Relaxed crystal structures

LiZnGaSe3 (Cm), relaxed in r2SCAN:
{"group": "Cm", "cell": {"a": 13.369, "b": 3.974, "c": 5.778, "beta": 115.55}, "sites": [["Li", "2a", 0, 0, 0], ["Zn", "2a", 0.3356, 0, 0.3284], ["Ga", "2a", 0.6649, 0, 0.6425], ["Se", "2a", 0.1706, 0, 0.9029], ["Se", "2a", 0.5008, 0, 0.2564], ["Se", "2a", 0.8291, 0, 0.5704]]}

CsGaTe2 (I-4m2), relaxed in r2SCAN:
{"group": "I-4m2", "cell": {"a": 4.299, "c": 15.978}, "sites": [["Cs", "2a", 0, 0, 0], ["Ga", "2c", 0, 0.5, 0.25], ["Te", "4e", 0, 0, 0.3484]]}

CsGaTe2 (I-42d), relaxed in r2SCAN:
{"group": "I-42d", "cell": {"a": 8.297, "c": 9.325}, "sites": [["Cs", "4a", 0, 0, 0], ["Ga", "4b", 0, 0, 0.5], ["Te", "8d", 0.3601, 0.25, 0.125]]}

K2InGaTe4 (I-4), relaxed in r2SCAN:
{"group": "I-4", "cell": {"a": 8.006, "c": 9.632}, "sites": [["K", "2a", 0, 0, 0], ["K", "2c", 0, 0.5, 0.25], ["Ga", "2b", 0, 0, 0.5], ["In", "2d", 0, 0.5, 0.75], ["Te", "8g", 0.3276, 0.263, 0.1226]]}

Cs2InGaTe4 (I-42m), relaxed in r2SCAN:
{"group": "I-42m", "cell": {"a": 9.228, "c": 7.393}, "sites": [["Cs", "4c", 0, 0.5, 0], ["Ga", "2a", 0, 0, 0], ["In", "2b", 0, 0, 0.5], ["Te", "8i", 0.1562, 0.1562, 0.2341]]}

Cs2TlGaTe4 (I-42m), relaxed in r2SCAN:
{"group": "I-42m", "cell": {"a": 9.227, "c": 7.489}, "sites": [["Cs", "4c", 0, 0.5, 0], ["Ga", "2a", 0, 0, 0], ["Tl", "2b", 0, 0, 0.5], ["Te", "8i", 0.1578, 0.1578, 0.2277]]}

CsBa2GaTe4 (I-42m), relaxed in r2SCAN:
{"group": "I-42m", "cell": {"a": 8.393, "c": 8.965}, "sites": [["Ga", "2a", 0, 0, 0], ["Cs", "2b", 0, 0, 0.5], ["Ba", "4c", 0, 0.5, 0], ["Te", "8i", 0.1865, 0.1865, 0.1709]]}

Rb2TlGaTe4 (I-42m), relaxed in r2SCAN:
{"group": "I-42m", "cell": {"a": 8.914, "c": 7.372}, "sites": [["Rb", "4c", 0, 0.5, 0], ["Ga", "2a", 0, 0, 0], ["Tl", "2b", 0, 0, 0.5], ["Te", "8i", 0.165, 0.165, 0.2272]]}

Na2InGaTe4 (I-4), relaxed in r2SCAN:
{"group": "I-4", "cell": {"a": 7.182, "c": 11.209}, "sites": [["Na", "2a", 0, 0, 0], ["Na", "2c", 0, 0.5, 0.25], ["Ga", "2b", 0, 0, 0.5], ["In", "2d", 0, 0.5, 0.75], ["Te", "8g", 0.2948, 0.2625, 0.1199]]}

KCd2GaTe4 (I-4), relaxed in r2SCAN:
{"group": "I-4", "cell": {"a": 6.619, "c": 13.709}, "sites": [["K", "2a", 0, 0, 0], ["Cd", "2c", 0, 0.5, 0.25], ["Cd", "2b", 0, 0, 0.5], ["Ga", "2d", 0, 0.5, 0.75], ["Te", "8g", 0.2913, 0.2594, 0.1421]]}

K2GaAlTe4 (I-4), relaxed in r2SCAN:
{"group": "I-4", "cell": {"a": 7.865, "c": 9.4}, "sites": [["K", "2a", 0, 0, 0], ["K", "2c", 0, 0.5, 0.25], ["Ga", "2b", 0, 0, 0.5], ["Al", "2d", 0, 0.5, 0.75], ["Te", "8g", 0.3364, 0.2514, 0.1285]]}

Rb2TlGaTe4 (C2/c), relaxed in r2SCAN:
{"group": "C2/c", "cell": {"a": 12.352, "b": 12.306, "c": 17.418, "beta": 99.91}, "sites": [["Rb", "8f", 0.4811, 0.3249, 0.1102], ["Rb", "8f", 0.277, 0.0694, 0.3849], ["Ga", "8f", 0.0932, 0.1836, 0.1578], ["Tl", "8f", 0.1518, 0.4339, 0.3313], ["Te", "4e", 0, 0.0584, 0.25], ["Te", "4e", 0, 0.5865, 0.25], ["Te", "8f", 0.177, 0.0481, 0.066], ["Te", "8f", 0.2562, 0.3014, 0.2299], ["Te", "8f", 0.0566, 0.2961, 0.435]]}
